Relaxed structures: P-6m2 TaN(10-10) on Pnnm NiSb2(101)

5 cells of TaN(10-10) on 1 of NiSb2(101), with [2-423] along [010]; the film is strained by −0.1% and −3.7% in the plane and +1.1% along its normal. The learned potential PET-MAD placed the film on the substrate, for up to three pairs of terminations. DFT then relaxed up to 6 Å on each side of the interface, with the rest of the substrate held and the rest of the film rigid, and the same atoms of each slab alone.

The interface (25 N, 8 Ni, 16 Sb and 25 Ta atoms), relaxed in r2SCAN+rVV10:
74
Lattice="6.2945 0 0 0 6.4464 0 0 0 38.4" pbc="T T F"
Sb 0.939 2.286 7.538
Sb 2.21 5.511 7.546
Ni 0.052 0.081 8.331
Ni 3.094 3.307 8.335
Sb 4.01 0.977 8.716
Sb 5.434 4.197 8.717
Sb 0.903 0.366 10.61
Sb 2.241 3.59 10.612
Ni 3.165 1.292 11.2
Ni 6.274 4.512 11.2
Sb 5.406 2.211 11.892
Sb 4.033 5.435 11.891
Sb 0.902 4.585 13.578
Sb 2.301 1.361 13.657
Ni 0.039 2.312 14.316
Ni 3.152 5.488 14.302
Sb 5.43 6.435 14.796
Sb 4.063 3.222 14.983
Sb 2.26 5.447 16.741
Sb 0.982 2.235 16.781
Ni 0.017 6.419 17.138
Sb 4.157 0.912 17.755
Ni 3.159 3.197 17.755
Sb 5.432 4.234 17.76
N 4.122 0.585 19.902
N 2.878 3.175 19.869
N 5.413 4.439 19.926
N 0.352 1.884 19.984
N 1.628 5.751 19.973
Ta 2.223 1.237 20.631
Ta 4.769 2.517 20.641
Ta 1.007 3.803 20.636
Ta 3.484 5.096 20.626
Ta 6.057 6.401 20.608
N 5.393 1.23 22.341
N 1.625 2.525 22.346
N 4.139 3.812 22.333
N 0.36 5.101 22.34
N 2.885 6.39 22.341
Ta 0.991 0.588 23.203
Ta 3.51 1.878 23.203
Ta 6.027 3.166 23.205
Ta 2.252 4.458 23.203
Ta 4.77 5.745 23.197
N 4.14 0.589 24.907
N 0.364 1.878 24.907
N 2.881 3.167 24.907
N 5.399 4.457 24.907
N 1.623 5.746 24.907
Ta 2.249 1.232 25.769
Ta 4.767 2.522 25.769
Ta 0.99 3.811 25.769
Ta 3.508 5.1 25.769
Ta 6.026 6.39 25.769
N 5.395 1.231 27.462
N 1.619 2.52 27.462
N 4.136 3.809 27.462
N 0.36 5.098 27.462
N 2.878 6.388 27.462
Ta 0.99 0.587 28.324
Ta 3.508 1.876 28.324
Ta 6.025 3.166 28.324
Ta 2.249 4.455 28.324
Ta 4.766 5.744 28.324
N 4.14 0.588 30.011
N 0.363 1.878 30.011
N 2.881 3.167 30.011
N 5.398 4.456 30.011
N 1.622 5.745 30.011
Ta 2.252 1.233 30.89
Ta 4.77 2.523 30.89
Ta 0.994 3.812 30.89
Ta 3.511 5.101 30.89
Ta 6.029 6.391 30.89

The strained slab of P-6m2 TaN(10-10) alone (25 N and 25 Ta atoms), relaxed in r2SCAN+rVV10:
50
Lattice="6.2945 0 0 0 6.4464 0 0 0 24" pbc="T T F"
N 4.162 0.597 6.53
N 0.385 1.886 6.53
N 2.903 3.175 6.53
N 5.421 4.465 6.53
N 1.644 5.754 6.53
Ta 2.274 1.242 7.155
Ta 4.791 2.531 7.155
Ta 1.015 3.821 7.155
Ta 3.532 5.11 7.155
Ta 6.05 6.399 7.155
N 5.421 1.242 8.919
N 1.644 2.531 8.919
N 4.162 3.821 8.919
N 0.385 5.11 8.919
N 2.903 6.399 8.919
Ta 1.015 0.598 9.773
Ta 3.533 1.887 9.773
Ta 6.05 3.176 9.773
Ta 2.274 4.465 9.773
Ta 4.792 5.755 9.773
N 4.163 0.598 11.485
N 0.386 1.887 11.485
N 2.904 3.176 11.485
N 5.422 4.465 11.485
N 1.645 5.755 11.485
Ta 2.272 1.241 12.347
Ta 4.79 2.531 12.347
Ta 1.013 3.82 12.347
Ta 3.531 5.109 12.347
Ta 6.048 6.399 12.347
N 5.418 1.24 14.04
N 1.641 2.529 14.04
N 4.159 3.818 14.04
N 0.382 5.107 14.04
N 2.9 6.397 14.04
Ta 1.012 0.596 14.902
Ta 3.53 1.885 14.902
Ta 6.048 3.174 14.902
Ta 2.271 4.464 14.902
Ta 4.789 5.753 14.902
N 4.162 0.597 16.589
N 0.386 1.887 16.589
N 2.903 3.176 16.589
N 5.421 4.465 16.589
N 1.645 5.754 16.589
Ta 2.275 1.242 17.468
Ta 4.793 2.532 17.468
Ta 1.016 3.821 17.468
Ta 3.534 5.11 17.468
Ta 6.052 6.399 17.468
